Relaxed structures: Fd-3m Lu2Ti2O7(110) on Fm-3m Cs2SnCl6(110)

1 cell of Lu2Ti2O7(110) on 1 of Cs2SnCl6(110), with [1-10] along [1-10]; the film is strained by +3.5% and +3.5% in the plane and −2.0% along its normal. The learned potential PET-MAD placed the film on the substrate, for up to three pairs of terminations. DFT then relaxed up to 6 Å on each side of the interface, with the rest of the substrate held and the rest of the film rigid, and the same atoms of each slab alone.

The interface (30 Cl, 10 Cs, 24 Lu, 84 O, 5 Sn and 24 Ti atoms), relaxed in r2SCAN+rVV10:
177
Lattice="7.2744 0 0 0 10.2876 0 0 0 53.76" pbc="T T F"
Cl 5.512 0.003 7.192
Cl 1.758 10.284 7.193
Cl 0.001 2.454 8.919
Cs 3.639 7.818 8.946
Cl 7.268 7.829 8.913
Sn 7.272 10.285 8.854
Cs 3.639 2.467 8.956
Cl 1.714 10.283 10.644
Cl 5.558 10.285 10.643
Cl 1.918 5.147 10.801
Cl 5.355 5.141 10.799
Cs 0.002 2.559 12.543
Cs 0.002 7.729 12.543
Cl 3.631 2.695 12.554
Sn 3.638 5.145 12.559
Cl 3.639 7.597 12.555
Cl 1.904 5.144 14.29
Cl 5.371 5.144 14.29
Cl 1.734 0 14.46
Cl 5.541 0 14.46
Sn 0 0 16.194
Cl 0 2.452 16.194
Cs 3.637 2.572 16.194
Cs 3.637 7.716 16.194
Cl 0 7.836 16.194
Cl 1.734 0 17.927
Cl 5.541 0 17.927
Cl 1.904 5.144 18.097
Cl 5.371 5.144 18.097
Cs 0.003 2.581 19.807
Cl 3.64 2.682 19.792
Sn 3.638 5.139 19.836
Cl 3.644 7.588 19.854
Cs 0.009 7.71 19.861
Cl 1.92 5.117 21.585
Cl 5.368 5.112 21.582
Cl 1.7 0.039 21.764
Cl 5.598 0.032 21.767
Cs 3.63 2.363 23.32
Cl 7.269 2.57 23.478
Cl 0.042 7.839 23.506
Cs 3.711 7.753 23.549
Sn 0.013 10.249 23.55
Cl 5.529 0.023 25.215
Cl 1.771 0.075 25.21
O 2.342 5.955 25.418
O 5.306 5.664 25.486
Lu 6.96 4.162 25.782
Ti 3.64 4.772 25.81
O 5.049 3.162 25.989
O 2.222 3.307 25.984
O 7.251 2.432 27.108
O 0.059 8.308 27.242
O 3.605 1.189 27.335
Ti 1.87 2.081 27.325
Ti 5.36 1.939 27.404
O 0.058 5.473 27.403
Lu 1.905 6.879 27.438
O 3.715 8.062 27.435
O 3.667 5.309 27.488
Lu 5.518 6.882 27.496
O 5.757 0.386 28.582
O 1.494 0.453 28.566
Ti 0.062 9.359 28.736
Lu 3.536 9.742 28.688
O 5.185 3.033 28.841
O 2.041 3.12 28.812
Ti 3.725 4.426 29.221
Lu 0.196 4.486 29.254
O 2.172 5.63 29.399
O 5.189 5.594 29.4
O 5.968 8.11 29.393
O 1.564 8.229 29.35
O 0.033 0.074 30.733
O 3.653 0.472 30.701
Lu 5.607 1.561 30.74
Lu 1.748 1.621 30.787
O 0.023 2.974 30.808
O 3.609 3.527 30.773
O 0.043 6.002 30.832
Ti 5.578 6.948 30.823
Ti 1.976 7.011 30.808
O 3.702 7.662 30.876
O 2.16 5.637 32.213
O 5.176 5.639 32.213
O 1.538 8.214 32.213
O 5.792 8.22 32.212
Lu 0.029 4.359 32.489
Ti 3.666 4.356 32.491
Ti 0.033 9.498 32.495
Lu 3.666 9.494 32.491
O 1.538 0.494 32.772
O 5.801 0.493 32.772
O 2.152 3.078 32.771
O 5.176 3.072 32.77
O 3.666 0.966 34.209
Ti 1.847 1.786 34.213
Ti 5.486 1.783 34.211
O 0.029 2.601 34.215
O 3.667 5.159 34.214
O 0.029 5.678 34.214
Lu 1.852 6.92 34.215
Lu 5.487 6.93 34.215
O 3.668 8.174 34.212
O 0.027 8.688 34.213
O 1.539 0.495 35.654
O 5.797 0.494 35.654
O 2.155 3.076 35.653
O 5.175 3.07 35.655
Lu 0.028 4.35 35.932
Ti 3.67 4.355 35.937
Ti 0.029 9.5 35.933
Lu 3.666 9.503 35.93
O 2.164 5.637 36.214
O 5.175 5.638 36.213
O 1.539 8.216 36.211
O 5.789 8.221 36.212
O 0.03 0.015 37.655
O 3.667 0.534 37.655
Lu 1.85 1.786 37.657
Lu 5.489 1.776 37.656
O 0.031 3.031 37.654
O 3.664 3.545 37.655
O 0.028 6.11 37.651
Ti 1.849 6.927 37.653
Ti 5.484 6.93 37.654
O 3.666 7.744 37.656
O 2.16 5.637 39.096
O 5.176 5.639 39.096
O 1.538 8.214 39.096
O 5.792 8.22 39.095
Lu 0.029 4.359 39.372
Ti 3.666 4.356 39.374
Ti 0.033 9.498 39.379
Lu 3.666 9.494 39.374
O 1.538 0.494 39.655
O 5.801 0.493 39.655
O 2.152 3.078 39.654
O 5.176 3.072 39.653
O 3.636 0.888 41.038
O 0 2.497 41.021
Lu 5.578 6.952 40.987
Ti 5.472 1.832 41.056
Ti 1.788 1.868 41.082
O 3.709 8.106 41.062
O 7.213 8.638 41.101
O 3.713 5.13 41.177
O 0.062 5.593 41.216
Lu 2.069 6.61 41.205
O 1.469 0.431 42.464
O 5.762 0.397 42.482
O 5.022 2.929 42.516
O 2.159 3.006 42.541
Lu 3.492 9.643 42.572
Ti 7.226 9.552 42.688
O 1.651 8.198 43.047
O 5.804 8.087 43.104
Ti 3.678 4.153 43.214
Lu 0.085 4.53 43.255
O 2.21 5.525 43.347
O 5.19 5.35 43.617
O 3.606 0.236 44.474
Lu 5.447 1.649 44.491
Lu 1.759 1.653 44.529
O 7.247 2.825 44.486
Ti 1.816 7.172 44.539
O 0.003 10.268 44.467
Ti 5.621 7.016 44.551
O 3.61 3.086 44.707
O 0.121 6.251 44.66
O 3.704 7.397 44.831
O 5.857 8.15 46.019
O 1.554 8.341 45.955
Lu 3.881 9.225 46.069
Ti 0.022 9.789 46.194
O 5.613 0.393 46.417
O 1.379 0.635 46.508

The slab of Fm-3m Cs2SnCl6(110) alone (30 Cl, 10 Cs and 5 Sn atoms), relaxed in r2SCAN+rVV10:
45
Lattice="7.2744 0 0 0 10.2876 0 0 0 32" pbc="T T F"
Cl 5.512 0.003 6.997
Cl 1.758 10.284 6.998
Cl 0.001 2.454 8.725
Cl 7.268 7.829 8.718
Sn 7.272 10.285 8.659
Cs 3.639 2.467 8.761
Cs 3.639 7.818 8.752
Cl 1.714 10.283 10.449
Cl 5.558 10.285 10.448
Cl 1.918 5.147 10.606
Cl 5.355 5.141 10.604
Cs 0.002 2.559 12.349
Cs 0.002 7.729 12.348
Cl 3.631 2.695 12.359
Sn 3.638 5.145 12.364
Cl 3.639 7.597 12.36
Cl 1.904 5.144 14.095
Cl 5.371 5.144 14.095
Cl 1.734 0 14.265
Cl 5.541 0 14.265
Sn 0 0 15.999
Cl 0 2.452 15.999
Cs 3.637 2.572 15.999
Cs 3.637 7.716 15.999
Cl 0 7.836 15.999
Cl 1.734 0 17.733
Cl 5.541 0 17.733
Cl 1.904 5.144 17.903
Cl 5.371 5.144 17.903
Cs 0.002 2.557 19.648
Cl 3.636 2.694 19.635
Sn 3.637 5.144 19.635
Cl 3.638 7.593 19.636
Cs 0 7.731 19.649
Cl 1.915 5.144 21.388
Cl 5.359 5.143 21.388
Cl 1.714 -0.001 21.536
Cl 5.559 0.002 21.535
Cs 3.637 2.458 23.219
Cs 3.638 7.832 23.219
Sn -0.001 0.001 23.337
Cl 0.002 2.458 23.257
Cl 7.272 7.831 23.257
Cl 5.504 0.002 24.989
Cl 1.769 10.286 24.989

The strained slab of Fd-3m Lu2Ti2O7(110) alone (24 Lu, 84 O and 24 Ti atoms), relaxed in r2SCAN+rVV10:
132
Lattice="7.2744 0 0 0 10.2876 0 0 0 34.56" pbc="T T F"
O 4.963 5.842 6.754
O 1.962 5.529 6.886
Ti 3.666 4.669 7.06
Lu 0.288 4.064 7.215
O 2.211 3 7.253
O 5.229 3.238 7.321
O 0.078 2.315 8.491
O 7.243 8.189 8.54
O 3.777 1.103 8.615
Ti 2.002 1.852 8.714
Ti 5.459 2.043 8.721
Lu 5.384 6.787 8.749
O 3.66 5.13 8.79
O 7.235 5.38 8.78
Lu 1.795 6.783 8.792
O 3.597 7.947 8.813
O 1.572 0.179 9.608
O 5.849 0.384 9.908
Ti 0.035 9.286 10.013
Lu 3.743 9.667 10.003
O 2.203 2.916 10.164
O 5.293 3.05 10.228
Ti 3.576 4.407 10.545
Lu 7.07 4.479 10.654
O 2.119 5.548 10.728
O 1.364 8.057 10.712
O 5.775 8.155 10.673
O 5.116 5.583 10.758
O 3.711 0.46 12.021
Lu 5.739 1.447 12.022
O 0.076 10.271 12.048
O 3.575 3.499 12.137
Ti 5.392 7.022 12.143
O 0.085 2.958 12.17
O 0.005 6.004 12.186
Ti 1.792 6.961 12.169
O 3.63 7.66 12.209
Lu 1.969 1.838 12.264
O 2.165 5.642 13.56
O 5.181 5.644 13.56
O 1.543 8.219 13.56
O 5.797 8.225 13.558
Lu 0.034 4.364 13.835
Ti 3.671 4.361 13.838
Ti 0.038 9.504 13.842
Lu 3.671 9.499 13.837
O 1.543 0.5 14.119
O 5.806 0.498 14.119
O 2.157 3.083 14.118
O 5.181 3.077 14.116
O 3.671 0.971 15.556
Ti 1.852 1.791 15.56
Ti 5.491 1.788 15.558
O 0.034 2.606 15.562
O 3.672 5.164 15.56
O 0.035 5.683 15.561
Lu 1.857 6.925 15.562
Lu 5.492 6.935 15.562
O 3.674 8.179 15.559
O 0.032 8.693 15.56
O 1.544 0.5 17.001
O 5.802 0.499 17.001
O 2.16 3.081 17
O 5.181 3.075 17.002
Lu 0.034 4.355 17.279
Ti 3.675 4.36 17.284
Ti 0.034 9.505 17.279
Lu 3.671 9.508 17.277
O 2.169 5.642 17.561
O 5.18 5.643 17.56
O 1.544 8.221 17.558
O 5.794 8.226 17.559
O 0.035 0.02 19.002
O 3.672 0.539 19.002
Lu 1.855 1.791 19.003
Lu 5.495 1.782 19.003
O 0.036 3.036 19.001
O 3.67 3.55 19.001
O 0.034 6.115 18.997
Ti 1.854 6.932 19
Ti 5.489 6.935 19.001
O 3.671 7.749 19.003
O 2.165 5.642 20.443
O 5.181 5.644 20.443
O 1.543 8.219 20.443
O 5.797 8.225 20.442
Lu 0.034 4.364 20.718
Ti 3.671 4.361 20.721
Ti 0.038 9.504 20.725
Lu 3.671 9.499 20.721
O 1.543 0.5 21.002
O 5.806 0.498 21.002
O 2.157 3.083 21.001
O 5.181 3.077 20.999
Lu 5.583 6.957 22.334
O 3.641 0.893 22.385
Ti 5.477 1.837 22.403
Ti 1.793 1.873 22.429
O 0.005 2.502 22.367
O 3.714 8.111 22.409
O 7.218 8.643 22.448
O 3.718 5.135 22.524
O 0.067 5.598 22.563
Lu 2.074 6.615 22.552
O 1.474 0.436 23.811
O 5.767 0.402 23.829
O 5.027 2.934 23.863
O 2.164 3.011 23.887
Lu 3.497 9.648 23.919
Ti 7.231 9.557 24.035
O 1.656 8.203 24.394
O 5.809 8.092 24.451
Ti 3.683 4.158 24.561
Lu 0.09 4.535 24.602
O 2.215 5.53 24.694
O 5.195 5.356 24.964
O 3.611 0.241 25.821
Lu 5.452 1.654 25.838
O 7.252 2.83 25.833
O 0.009 10.273 25.814
Lu 1.764 1.658 25.876
Ti 5.626 7.021 25.898
Ti 1.821 7.177 25.885
O 0.126 6.256 26.006
O 3.615 3.091 26.054
O 3.71 7.402 26.178
O 1.559 8.347 27.302
O 5.862 8.155 27.366
Lu 3.886 9.23 27.416
Ti 0.027 9.794 27.541
O 5.618 0.398 27.764
O 1.384 0.64 27.855
